Relaxed structures from a DFT study of the reaction SiH2* → SiH* + H* (decomposition of an adsorbed fragment; the group's H moves to a surface Ge atom that is bonded to its site) bridging neighbouring atoms of two dimers in one row (Ge and Ge) on otherwise clean Si(001)-2×1, with its top layer of Ge

They can include metastable forms and reference structures, such as a clean host or a free molecule. Learned potentials proposed many of the starting structures, and made any amorphous part.

A slab (Ge16H34Si97), relaxed in r2SCAN+rVV10 with the first 64 atoms held:
147
Lattice="15.3748 0 0 0 15.3748 0 0 0 25" pbc="T T F"
H 1.922 0.789 6
H 5.766 0.789 6
H 9.609 0.789 6
H 13.453 0.789 6
H 1.922 3.055 6
H 5.766 3.055 6
H 9.609 3.055 6
H 13.453 3.055 6
H 1.922 4.633 6
H 5.766 4.633 6
H 9.609 4.633 6
H 13.453 4.633 6
H 1.922 6.899 6
H 5.766 6.899 6
H 9.609 6.899 6
H 13.453 6.899 6
H 1.922 8.476 6
H 5.766 8.476 6
H 9.609 8.476 6
H 13.453 8.476 6
H 1.922 10.742 6
H 5.766 10.742 6
H 9.609 10.742 6
H 13.453 10.742 6
H 1.922 12.32 6
H 5.766 12.32 6
H 9.609 12.32 6
H 13.453 12.32 6
H 1.922 14.586 6
H 5.766 14.586 6
H 9.609 14.586 6
H 13.453 14.586 6
Si 1.922 1.922 6.968
Si 5.766 1.922 6.968
Si 9.609 1.922 6.968
Si 13.453 1.922 6.968
Si 1.922 5.766 6.968
Si 5.766 5.766 6.968
Si 9.609 5.766 6.968
Si 13.453 5.766 6.968
Si 1.922 9.609 6.968
Si 5.766 9.609 6.968
Si 9.609 9.609 6.968
Si 13.453 9.609 6.968
Si 1.922 13.453 6.968
Si 5.766 13.453 6.968
Si 9.609 13.453 6.968
Si 13.453 13.453 6.968
Si 0 1.922 8.327
Si 3.844 1.922 8.327
Si 7.687 1.922 8.327
Si 11.531 1.922 8.327
Si 0 5.766 8.327
Si 3.844 5.766 8.327
Si 7.687 5.766 8.327
Si 11.531 5.766 8.327
Si 0 9.609 8.327
Si 3.844 9.609 8.327
Si 7.687 9.609 8.327
Si 11.531 9.609 8.327
Si 0 13.453 8.327
Si 3.844 13.453 8.327
Si 7.687 13.453 8.327
Si 11.531 13.453 8.327
Si 15.326 0.001 9.68
Si 3.893 3.847 9.691
Si 7.673 3.843 9.693
Si 11.557 3.85 9.706
Si 15.344 3.845 9.693
Si 3.856 7.68 9.677
Si 7.651 7.69 9.685
Si 11.572 7.675 9.668
Si 15.336 7.683 9.679
Si 3.886 11.538 9.674
Si 7.667 11.533 9.671
Si 11.593 11.544 9.666
Si 15.363 11.531 9.683
Si 3.865 15.373 9.691
Si 7.637 15.371 9.692
Si 11.531 15.369 9.693
Si 9.625 7.652 10.938
Si 9.641 11.559 10.918
Si 1.899 0.005 10.963
Si 1.936 3.847 10.964
Si 9.606 3.869 11.015
Si 1.905 7.686 10.966
Si 1.945 11.533 10.964
Si 9.576 15.363 10.997
Si 13.427 0.01 11.11
Si 5.793 3.851 11.133
Si 13.456 3.855 11.141
Si 5.741 7.668 11.1
Si 13.449 7.663 11.111
Si 5.776 11.547 11.1
Si 13.474 11.524 11.111
Si 5.749 15.372 11.141
Si 9.71 9.622 12.173
Si 1.915 1.925 12.3
Si 9.594 1.918 12.325
Si 1.907 5.766 12.306
Si 1.945 9.611 12.301
Si 9.517 13.417 12.333
Si 1.912 13.457 12.296
Si 9.604 5.797 12.369
Si 5.745 9.603 12.442
Si 5.763 1.928 12.53
Si 13.443 1.918 12.524
Si 5.767 5.776 12.542
Si 13.486 9.595 12.488
Si 5.762 13.444 12.543
Si 13.476 13.454 12.488
Si 13.399 5.768 12.555
Si 7.835 9.594 13.485
Si 11.507 9.369 13.749
Si 11.463 13.443 13.741
Si 0.068 1.796 13.795
Si 7.755 1.82 13.82
Si 3.761 2.056 13.797
Si 11.451 2.051 13.819
Si 3.759 5.635 13.792
Si 0.05 5.899 13.791
Si 0.09 9.467 13.784
Si 3.795 9.734 13.793
Si 3.755 13.323 13.791
Si 0.073 13.583 13.799
Si 11.398 5.798 13.856
Si 7.733 5.911 13.891
Si 7.726 13.502 13.892
Ge 2.901 0.002 14.604
Ge 10.488 0.044 14.643
Ge 0.919 3.852 14.606
Ge 2.914 7.688 14.605
Ge 10.648 11.391 14.584
Ge 0.931 11.523 14.596
Ge 8.67 3.857 14.665
Ge 8.201 11.388 15.03
Ge 8.502 7.907 15.059
Ge 0.519 0.005 15.41
Ge 3.303 3.847 15.41
Ge 11.046 3.889 15.374
Ge 0.528 7.685 15.408
Ge 11.04 7.666 15.405
Ge 3.315 11.529 15.402
Ge 8.127 15.371 15.435
H 6.045 9.595 16.449
Si 7.534 9.577 16.553
H 7.899 9.663 17.996

A slab (Ge16H36Si97), relaxed in r2SCAN+rVV10 with the first 64 atoms held:
149
Lattice="15.3748 0 0 0 15.3748 0 0 0 25" pbc="T T F"
H 1.922 0.789 6
H 5.766 0.789 6
H 9.609 0.789 6
H 13.453 0.789 6
H 1.922 3.055 6
H 5.766 3.055 6
H 9.609 3.055 6
H 13.453 3.055 6
H 1.922 4.633 6
H 5.766 4.633 6
H 9.609 4.633 6
H 13.453 4.633 6
H 1.922 6.899 6
H 5.766 6.899 6
H 9.609 6.899 6
H 13.453 6.899 6
H 1.922 8.476 6
H 5.766 8.476 6
H 9.609 8.476 6
H 13.453 8.476 6
H 1.922 10.742 6
H 5.766 10.742 6
H 9.609 10.742 6
H 13.453 10.742 6
H 1.922 12.32 6
H 5.766 12.32 6
H 9.609 12.32 6
H 13.453 12.32 6
H 1.922 14.586 6
H 5.766 14.586 6
H 9.609 14.586 6
H 13.453 14.586 6
Si 1.922 1.922 6.968
Si 5.766 1.922 6.968
Si 9.609 1.922 6.968
Si 13.453 1.922 6.968
Si 1.922 5.766 6.968
Si 5.766 5.766 6.968
Si 9.609 5.766 6.968
Si 13.453 5.766 6.968
Si 1.922 9.609 6.968
Si 5.766 9.609 6.968
Si 9.609 9.609 6.968
Si 13.453 9.609 6.968
Si 1.922 13.453 6.968
Si 5.766 13.453 6.968
Si 9.609 13.453 6.968
Si 13.453 13.453 6.968
Si 0 1.922 8.327
Si 3.844 1.922 8.327
Si 7.687 1.922 8.327
Si 11.531 1.922 8.327
Si 0 5.766 8.327
Si 3.844 5.766 8.327
Si 7.687 5.766 8.327
Si 11.531 5.766 8.327
Si 0 9.609 8.327
Si 3.844 9.609 8.327
Si 7.687 9.609 8.327
Si 11.531 9.609 8.327
Si 0 13.453 8.327
Si 3.844 13.453 8.327
Si 7.687 13.453 8.327
Si 11.531 13.453 8.327
Si 7.639 -0.001 9.694
Si 15.32 0 9.686
Si 3.892 3.846 9.691
Si 7.67 3.843 9.689
Si 11.559 3.849 9.702
Si 15.346 3.845 9.691
Si 3.856 7.681 9.678
Si 7.645 7.684 9.676
Si 11.569 7.672 9.664
Si 15.332 7.684 9.683
Si 3.889 11.539 9.675
Si 7.671 11.536 9.673
Si 11.597 11.544 9.665
Si 15.366 11.533 9.684
Si 3.865 15.372 9.695
Si 11.527 15.37 9.697
Si 9.615 7.649 10.92
Si 9.645 11.566 10.918
Si 1.897 0.002 10.964
Si 1.936 3.846 10.964
Si 9.604 3.857 11.004
Si 1.904 7.689 10.966
Si 1.949 11.534 10.965
Si 9.572 15.355 11.005
Si 13.42 0.004 11.121
Si 5.793 3.846 11.133
Si 13.458 3.85 11.136
Si 5.743 7.675 11.1
Si 13.44 7.674 11.115
Si 13.479 11.534 11.113
Si 5.78 11.552 11.1
Si 5.753 15.365 11.145
Si 9.718 9.608 12.132
Si 1.915 1.924 12.301
Si 9.596 1.918 12.324
Si 1.909 5.766 12.302
Si 9.593 5.788 12.346
Si 1.948 9.612 12.302
Si 9.542 13.422 12.343
Si 1.914 13.456 12.302
Si 5.76 9.612 12.444
Si 5.764 1.924 12.532
Si 13.439 1.92 12.527
Si 5.757 5.776 12.533
Si 13.418 5.769 12.544
Si 13.489 9.606 12.491
Si 13.451 13.453 12.513
Si 5.782 13.44 12.556
Si 7.865 9.619 13.469
Si 11.464 9.603 13.694
Si 0.066 1.795 13.794
Si 7.754 1.797 13.824
Si 3.76 2.052 13.797
Si 11.446 2.055 13.821
Si 3.756 5.636 13.794
Si 11.404 5.695 13.828
Si 0.059 5.9 13.796
Si 0.095 9.48 13.785
Si 3.805 9.741 13.793
Si 3.764 13.323 13.793
Si 11.434 13.407 13.771
Si 0.068 13.583 13.799
Si 7.729 5.873 13.87
Si 7.757 13.475 13.906
Ge 0.924 3.849 14.604
Ge 2.921 7.696 14.601
Ge 0.941 11.532 14.603
Ge 2.902 15.373 14.607
Ge 10.528 0.036 14.65
Ge 8.661 3.827 14.673
Ge 10.877 7.709 15
Ge 8.388 7.898 15.046
Ge 8.314 11.372 15.031
Ge 10.808 11.467 15.017
Ge 0.519 0.003 15.408
Ge 3.307 3.845 15.41
Ge 11.042 3.865 15.419
Ge 0.537 7.693 15.405
Ge 3.325 11.531 15.406
Ge 8.16 15.359 15.436
H 11.425 7.791 16.433
H 11.407 11.451 16.431
H 6.054 9.59 16.468
Si 7.543 9.622 16.556
H 7.928 9.62 17.996

A slab (Ge16H34Si97), relaxed in r2SCAN+rVV10 with the first 64 atoms held:
147
Lattice="15.3748 0 0 0 15.3748 0 0 0 25" pbc="T T F"
H 1.922 0.789 6
H 5.766 0.789 6
H 9.609 0.789 6
H 13.453 0.789 6
H 1.922 3.055 6
H 5.766 3.055 6
H 9.609 3.055 6
H 13.453 3.055 6
H 1.922 4.633 6
H 5.766 4.633 6
H 9.609 4.633 6
H 13.453 4.633 6
H 1.922 6.899 6
H 5.766 6.899 6
H 9.609 6.899 6
H 13.453 6.899 6
H 1.922 8.476 6
H 5.766 8.476 6
H 9.609 8.476 6
H 13.453 8.476 6
H 1.922 10.742 6
H 5.766 10.742 6
H 9.609 10.742 6
H 13.453 10.742 6
H 1.922 12.32 6
H 5.766 12.32 6
H 9.609 12.32 6
H 13.453 12.32 6
H 1.922 14.586 6
H 5.766 14.586 6
H 9.609 14.586 6
H 13.453 14.586 6
Si 1.922 1.922 6.968
Si 5.766 1.922 6.968
Si 9.609 1.922 6.968
Si 13.453 1.922 6.968
Si 1.922 5.766 6.968
Si 5.766 5.766 6.968
Si 9.609 5.766 6.968
Si 13.453 5.766 6.968
Si 1.922 9.609 6.968
Si 5.766 9.609 6.968
Si 9.609 9.609 6.968
Si 13.453 9.609 6.968
Si 1.922 13.453 6.968
Si 5.766 13.453 6.968
Si 9.609 13.453 6.968
Si 13.453 13.453 6.968
Si 0 1.922 8.327
Si 3.844 1.922 8.327
Si 7.687 1.922 8.327
Si 11.531 1.922 8.327
Si 0 5.766 8.327
Si 3.844 5.766 8.327
Si 7.687 5.766 8.327
Si 11.531 5.766 8.327
Si 0 9.609 8.327
Si 3.844 9.609 8.327
Si 7.687 9.609 8.327
Si 11.531 9.609 8.327
Si 0 13.453 8.327
Si 3.844 13.453 8.327
Si 7.687 13.453 8.327
Si 11.531 13.453 8.327
Si 15.321 0 9.684
Si 3.891 3.846 9.689
Si 7.668 3.845 9.688
Si 11.557 3.85 9.703
Si 15.348 3.844 9.689
Si 3.856 7.68 9.676
Si 7.649 7.685 9.68
Si 11.568 7.673 9.666
Si 15.333 7.684 9.682
Si 3.89 11.539 9.674
Si 7.676 11.536 9.677
Si 11.596 11.544 9.668
Si 15.368 11.533 9.682
Si 3.864 15.372 9.694
Si 7.637 15.372 9.693
Si 11.524 15.369 9.698
Si 9.619 7.657 10.932
Si 9.65 11.571 10.931
Si 1.897 0.002 10.963
Si 1.936 3.844 10.964
Si 9.602 3.86 11.003
Si 1.905 7.687 10.965
Si 1.95 11.533 10.964
Si 9.569 15.353 11.005
Si 13.421 0.003 11.117
Si 5.79 3.844 11.129
Si 13.46 3.846 11.132
Si 5.741 7.672 11.097
Si 13.442 7.672 11.113
Si 13.482 11.535 11.11
Si 5.78 11.554 11.098
Si 5.75 15.366 11.142
Si 9.713 9.616 12.155
Si 1.914 1.923 12.301
Si 9.593 1.92 12.317
Si 1.909 5.765 12.301
Si 1.95 9.611 12.3
Si 1.916 13.455 12.3
Si 9.588 5.795 12.354
Si 5.75 9.611 12.437
Si 9.538 13.422 12.36
Si 5.762 1.923 12.528
Si 13.44 1.918 12.524
Si 5.753 5.772 12.529
Si 13.427 5.765 12.537
Si 13.5 9.606 12.486
Si 13.459 13.453 12.508
Si 5.78 13.442 12.554
Si 7.843 9.622 13.469
Si 11.492 9.603 13.706
Si 0.065 1.793 13.795
Si 7.752 1.791 13.818
Si 11.442 2.042 13.807
Si 3.761 2.053 13.796
Si 3.755 5.635 13.792
Si 11.419 5.666 13.819
Si 0.062 5.898 13.795
Si 0.1 9.478 13.784
Si 3.802 9.741 13.793
Si 3.763 13.324 13.791
Si 11.452 13.402 13.773
Si 0.071 13.583 13.798
Si 7.718 5.869 13.872
Si 7.745 13.481 13.911
Ge 2.903 0 14.606
Ge 10.534 0.022 14.643
Ge 0.924 3.846 14.605
Ge 2.921 7.696 14.601
Ge 0.942 11.532 14.601
Ge 8.656 3.821 14.665
Ge 10.862 7.691 14.957
Ge 8.368 7.898 15.044
Ge 8.286 11.374 15.029
Ge 10.8 11.471 15.015
Ge 0.521 0.002 15.409
Ge 3.306 3.845 15.41
Ge 11.038 3.844 15.41
Ge 0.536 7.692 15.406
Ge 3.326 11.533 15.405
Ge 8.165 15.361 15.438
H 6.041 9.577 16.475
Si 7.53 9.622 16.559
H 7.92 9.618 17.997

A slab (Ge16H36Si97), relaxed in r2SCAN+rVV10 with the first 64 atoms held:
149
Lattice="15.3748 0 0 0 15.3748 0 0 0 25" pbc="T T F"
H 1.922 0.789 6
H 5.766 0.789 6
H 9.609 0.789 6
H 13.453 0.789 6
H 1.922 3.055 6
H 5.766 3.055 6
H 9.609 3.055 6
H 13.453 3.055 6
H 1.922 4.633 6
H 5.766 4.633 6
H 9.609 4.633 6
H 13.453 4.633 6
H 1.922 6.899 6
H 5.766 6.899 6
H 9.609 6.899 6
H 13.453 6.899 6
H 1.922 8.476 6
H 5.766 8.476 6
H 9.609 8.476 6
H 13.453 8.476 6
H 1.922 10.742 6
H 5.766 10.742 6
H 9.609 10.742 6
H 13.453 10.742 6
H 1.922 12.32 6
H 5.766 12.32 6
H 9.609 12.32 6
H 13.453 12.32 6
H 1.922 14.586 6
H 5.766 14.586 6
H 9.609 14.586 6
H 13.453 14.586 6
Si 1.922 1.922 6.968
Si 5.766 1.922 6.968
Si 9.609 1.922 6.968
Si 13.453 1.922 6.968
Si 1.922 5.766 6.968
Si 5.766 5.766 6.968
Si 9.609 5.766 6.968
Si 13.453 5.766 6.968
Si 1.922 9.609 6.968
Si 5.766 9.609 6.968
Si 9.609 9.609 6.968
Si 13.453 9.609 6.968
Si 1.922 13.453 6.968
Si 5.766 13.453 6.968
Si 9.609 13.453 6.968
Si 13.453 13.453 6.968
Si 0 1.922 8.327
Si 3.844 1.922 8.327
Si 7.687 1.922 8.327
Si 11.531 1.922 8.327
Si 0 5.766 8.327
Si 3.844 5.766 8.327
Si 7.687 5.766 8.327
Si 11.531 5.766 8.327
Si 0 9.609 8.327
Si 3.844 9.609 8.327
Si 7.687 9.609 8.327
Si 11.531 9.609 8.327
Si 0 13.453 8.327
Si 3.844 13.453 8.327
Si 7.687 13.453 8.327
Si 11.531 13.453 8.327
Si 7.638 -0.001 9.694
Si 15.32 0 9.686
Si 3.892 3.846 9.691
Si 7.67 3.843 9.689
Si 11.559 3.849 9.702
Si 15.346 3.845 9.691
Si 3.856 7.681 9.678
Si 7.645 7.684 9.676
Si 11.569 7.672 9.664
Si 15.332 7.684 9.683
Si 3.889 11.538 9.675
Si 7.671 11.536 9.673
Si 11.596 11.544 9.666
Si 15.366 11.533 9.684
Si 3.865 15.372 9.695
Si 11.526 15.37 9.697
Si 9.615 7.649 10.92
Si 9.645 11.565 10.917
Si 1.897 0.002 10.964
Si 1.936 3.844 10.964
Si 9.605 3.857 11.004
Si 1.904 7.688 10.966
Si 1.949 11.533 10.965
Si 9.572 15.355 11.005
Si 13.419 0.003 11.121
Si 5.793 3.846 11.132
Si 13.458 3.85 11.137
Si 5.743 7.675 11.1
Si 13.44 7.674 11.116
Si 13.479 11.534 11.113
Si 5.78 11.552 11.1
Si 5.752 15.366 11.145
Si 9.718 9.608 12.133
Si 1.914 1.923 12.301
Si 9.596 1.918 12.325
Si 1.908 5.765 12.301
Si 9.593 5.788 12.345
Si 1.949 9.611 12.303
Si 9.541 13.421 12.342
Si 1.914 13.455 12.301
Si 5.762 9.612 12.444
Si 5.763 1.924 12.531
Si 13.439 1.92 12.528
Si 5.757 5.776 12.532
Si 13.418 5.769 12.544
Si 13.489 9.606 12.492
Si 13.451 13.453 12.514
Si 5.782 13.44 12.555
Si 7.865 9.62 13.47
Si 11.464 9.603 13.696
Si 0.066 1.795 13.795
Si 7.753 1.797 13.824
Si 3.76 2.053 13.797
Si 11.446 2.055 13.822
Si 3.756 5.637 13.792
Si 11.403 5.696 13.828
Si 0.059 5.899 13.795
Si 0.095 9.48 13.785
Si 3.806 9.742 13.794
Si 3.764 13.324 13.791
Si 11.433 13.407 13.77
Si 0.068 13.582 13.799
Si 7.729 5.874 13.869
Si 7.756 13.475 13.904
Ge 2.904 -0.001 14.606
Ge 10.527 0.036 14.648
Ge 0.924 3.849 14.605
Ge 2.92 7.698 14.599
Ge 0.941 11.532 14.602
Ge 8.66 3.828 14.673
Ge 10.875 7.709 15.002
Ge 8.385 7.898 15.049
Ge 8.313 11.373 15.032
Ge 10.807 11.468 15.018
Ge 0.521 0.003 15.409
Ge 3.306 3.847 15.409
Ge 11.041 3.866 15.419
Ge 0.537 7.693 15.405
Ge 3.326 11.533 15.405
Ge 8.159 15.359 15.435
H 11.424 7.79 16.436
H 11.406 11.454 16.432
H 6.051 9.592 16.464
Si 7.539 9.624 16.558
H 7.919 9.622 18

A slab (Ge16H34Si97), relaxed in r2SCAN+rVV10 with the first 64 atoms held:
147
Lattice="15.3748 0 0 0 15.3748 0 0 0 25" pbc="T T F"
H 1.922 0.789 6
H 5.766 0.789 6
H 9.609 0.789 6
H 13.453 0.789 6
H 1.922 3.055 6
H 5.766 3.055 6
H 9.609 3.055 6
H 13.453 3.055 6
H 1.922 4.633 6
H 5.766 4.633 6
H 9.609 4.633 6
H 13.453 4.633 6
H 1.922 6.899 6
H 5.766 6.899 6
H 9.609 6.899 6
H 13.453 6.899 6
H 1.922 8.476 6
H 5.766 8.476 6
H 9.609 8.476 6
H 13.453 8.476 6
H 1.922 10.742 6
H 5.766 10.742 6
H 9.609 10.742 6
H 13.453 10.742 6
H 1.922 12.32 6
H 5.766 12.32 6
H 9.609 12.32 6
H 13.453 12.32 6
H 1.922 14.586 6
H 5.766 14.586 6
H 9.609 14.586 6
H 13.453 14.586 6
Si 1.922 1.922 6.968
Si 5.766 1.922 6.968
Si 9.609 1.922 6.968
Si 13.453 1.922 6.968
Si 1.922 5.766 6.968
Si 5.766 5.766 6.968
Si 9.609 5.766 6.968
Si 13.453 5.766 6.968
Si 1.922 9.609 6.968
Si 5.766 9.609 6.968
Si 9.609 9.609 6.968
Si 13.453 9.609 6.968
Si 1.922 13.453 6.968
Si 5.766 13.453 6.968
Si 9.609 13.453 6.968
Si 13.453 13.453 6.968
Si 0 1.922 8.327
Si 3.844 1.922 8.327
Si 7.687 1.922 8.327
Si 11.531 1.922 8.327
Si 0 5.766 8.327
Si 3.844 5.766 8.327
Si 7.687 5.766 8.327
Si 11.531 5.766 8.327
Si 0 9.609 8.327
Si 3.844 9.609 8.327
Si 7.687 9.609 8.327
Si 11.531 9.609 8.327
Si 0 13.453 8.327
Si 3.844 13.453 8.327
Si 7.687 13.453 8.327
Si 11.531 13.453 8.327
Si 15.322 0.001 9.684
Si 3.891 3.846 9.69
Si 7.668 3.843 9.687
Si 11.559 3.849 9.701
Si 15.347 3.845 9.69
Si 3.853 7.68 9.676
Si 7.646 7.684 9.677
Si 11.567 7.674 9.666
Si 15.331 7.684 9.683
Si 3.89 11.539 9.675
Si 7.676 11.536 9.676
Si 11.596 11.545 9.667
Si 15.367 11.532 9.684
Si 3.864 15.372 9.694
Si 7.64 15.372 9.695
Si 11.525 15.369 9.699
Si 9.616 7.655 10.926
Si 9.65 11.568 10.928
Si 1.898 0.001 10.964
Si 1.935 3.844 10.964
Si 9.603 3.858 11
Si 1.903 7.687 10.966
Si 1.95 11.532 10.966
Si 9.571 15.351 11.01
Si 13.423 0.006 11.117
Si 5.791 3.844 11.13
Si 13.459 3.85 11.134
Si 5.74 7.672 11.094
Si 13.439 7.674 11.116
Si 13.48 11.534 11.113
Si 5.781 11.553 11.098
Si 5.751 15.367 11.142
Si 9.715 9.615 12.148
Si 1.915 1.923 12.301
Si 9.597 1.921 12.321
Si 1.908 5.765 12.302
Si 9.594 5.788 12.341
Si 1.949 9.61 12.303
Si 1.918 13.454 12.301
Si 5.752 9.608 12.435
Si 9.542 13.417 12.363
Si 5.763 1.924 12.53
Si 13.44 1.921 12.526
Si 5.754 5.774 12.528
Si 13.42 5.768 12.543
Si 13.49 9.606 12.493
Si 13.463 13.456 12.507
Si 5.779 13.443 12.552
Si 7.848 9.617 13.466
Si 11.471 9.607 13.713
Si 0.067 1.794 13.795
Si 7.753 1.794 13.821
Si 3.761 2.052 13.796
Si 11.445 2.054 13.814
Si 3.755 5.636 13.792
Si 11.404 5.687 13.823
Si 0.059 5.899 13.796
Si 0.096 9.479 13.787
Si 3.806 9.738 13.794
Si 3.766 13.323 13.793
Si 11.458 13.407 13.775
Si 0.074 13.582 13.799
Si 7.727 5.866 13.86
Si 7.744 13.485 13.909
Ge 2.905 -0.002 14.606
Ge 10.54 0.029 14.643
Ge 0.924 3.848 14.605
Ge 2.922 7.695 14.603
Ge 0.945 11.531 14.605
Ge 8.661 3.823 14.669
Ge 10.881 7.699 15.001
Ge 8.371 7.895 15.033
Ge 8.258 11.371 15.026
Ge 10.797 11.48 15.027
Ge 0.523 0.003 15.409
Ge 3.307 3.845 15.41
Ge 11.043 3.86 15.418
Ge 0.537 7.692 15.407
Ge 3.333 11.529 15.406
Ge 8.17 15.362 15.437
H 11.408 7.771 16.442
Si 7.575 9.612 16.561
H 8.09 9.621 17.972

A slab (Ge16H34Si97), relaxed in r2SCAN+rVV10 with the first 64 atoms held:
147
Lattice="15.3748 0 0 0 15.3748 0 0 0 25" pbc="T T F"
H 1.922 0.789 6
H 5.766 0.789 6
H 9.609 0.789 6
H 13.453 0.789 6
H 1.922 3.055 6
H 5.766 3.055 6
H 9.609 3.055 6
H 13.453 3.055 6
H 1.922 4.633 6
H 5.766 4.633 6
H 9.609 4.633 6
H 13.453 4.633 6
H 1.922 6.899 6
H 5.766 6.899 6
H 9.609 6.899 6
H 13.453 6.899 6
H 1.922 8.476 6
H 5.766 8.476 6
H 9.609 8.476 6
H 13.453 8.476 6
H 1.922 10.742 6
H 5.766 10.742 6
H 9.609 10.742 6
H 13.453 10.742 6
H 1.922 12.32 6
H 5.766 12.32 6
H 9.609 12.32 6
H 13.453 12.32 6
H 1.922 14.586 6
H 5.766 14.586 6
H 9.609 14.586 6
H 13.453 14.586 6
Si 1.922 1.922 6.968
Si 5.766 1.922 6.968
Si 9.609 1.922 6.968
Si 13.453 1.922 6.968
Si 1.922 5.766 6.968
Si 5.766 5.766 6.968
Si 9.609 5.766 6.968
Si 13.453 5.766 6.968
Si 1.922 9.609 6.968
Si 5.766 9.609 6.968
Si 9.609 9.609 6.968
Si 13.453 9.609 6.968
Si 1.922 13.453 6.968
Si 5.766 13.453 6.968
Si 9.609 13.453 6.968
Si 13.453 13.453 6.968
Si 0 1.922 8.327
Si 3.844 1.922 8.327
Si 7.687 1.922 8.327
Si 11.531 1.922 8.327
Si 0 5.766 8.327
Si 3.844 5.766 8.327
Si 7.687 5.766 8.327
Si 11.531 5.766 8.327
Si 0 9.609 8.327
Si 3.844 9.609 8.327
Si 7.687 9.609 8.327
Si 11.531 9.609 8.327
Si 0 13.453 8.327
Si 3.844 13.453 8.327
Si 7.687 13.453 8.327
Si 11.531 13.453 8.327
Si 7.642 -0.002 9.693
Si 15.322 0.001 9.684
Si 3.891 3.844 9.687
Si 7.671 3.844 9.683
Si 11.569 3.847 9.693
Si 15.353 3.844 9.685
Si 3.849 7.682 9.674
Si 7.654 7.688 9.683
Si 11.559 7.683 9.676
Si 15.326 7.685 9.683
Si 3.885 11.537 9.673
Si 7.678 11.533 9.679
Si 11.586 11.535 9.682
Si 15.361 11.533 9.681
Si 3.864 15.372 9.693
Si 11.535 15.373 9.693
Si 1.898 0.001 10.965
Si 1.938 3.843 10.963
Si 9.612 3.851 10.982
Si 1.9 7.687 10.965
Si 9.61 7.689 10.961
Si 1.944 11.535 10.961
Si 9.634 11.55 10.959
Si 9.581 15.361 10.995
Si 13.426 0.001 11.119
Si 5.791 3.836 11.122
Si 13.469 3.845 11.125
Si 5.74 7.673 11.088
Si 13.436 7.684 11.121
Si 13.482 11.534 11.116
Si 5.779 11.552 11.092
Si 5.752 15.365 11.138
Si 1.919 1.923 12.301
Si 9.609 1.925 12.314
Si 1.912 5.764 12.3
Si 9.624 5.781 12.313
Si 1.938 9.613 12.297
Si 9.747 9.624 12.257
Si 9.584 13.438 12.344
Si 1.918 13.453 12.302
Si 5.721 9.609 12.434
Si 5.768 1.919 12.529
Si 13.445 1.92 12.519
Si 5.738 5.77 12.51
Si 13.435 5.762 12.524
Si 13.472 9.611 12.506
Si 5.777 13.437 12.544
Si 13.444 13.456 12.512
Si 7.795 9.591 13.531
Si 0.069 1.793 13.792
Si 7.763 1.772 13.813
Si 3.765 2.049 13.795
Si 11.454 2.04 13.808
Si 3.755 5.63 13.797
Si 11.432 5.675 13.804
Si 7.736 5.8 13.792
Si 0.064 5.895 13.792
Si 0.088 9.483 13.781
Si 3.784 9.741 13.794
Si 11.498 9.731 13.795
Si 3.767 13.32 13.794
Si 11.459 13.307 13.8
Si 0.066 13.581 13.791
Si 7.766 13.511 13.857
Ge 0.926 3.844 14.605
Ge 2.913 7.69 14.598
Ge 0.935 11.534 14.602
Ge 2.906 15.37 14.604
Ge 10.593 15.355 14.606
Ge 8.684 3.788 14.663
Ge 8.6 11.493 14.917
Ge 8.508 7.734 14.994
Ge 10.998 7.715 14.964
Ge 0.523 -0.001 15.404
Ge 3.31 3.838 15.413
Ge 11.064 3.855 15.415
Ge 0.532 7.693 15.401
Ge 3.323 11.531 15.41
Ge 11.093 11.506 15.421
Ge 8.217 15.351 15.419
H 6.015 9.568 15.851
Si 7.511 9.644 16.017
H 11.429 7.717 16.439
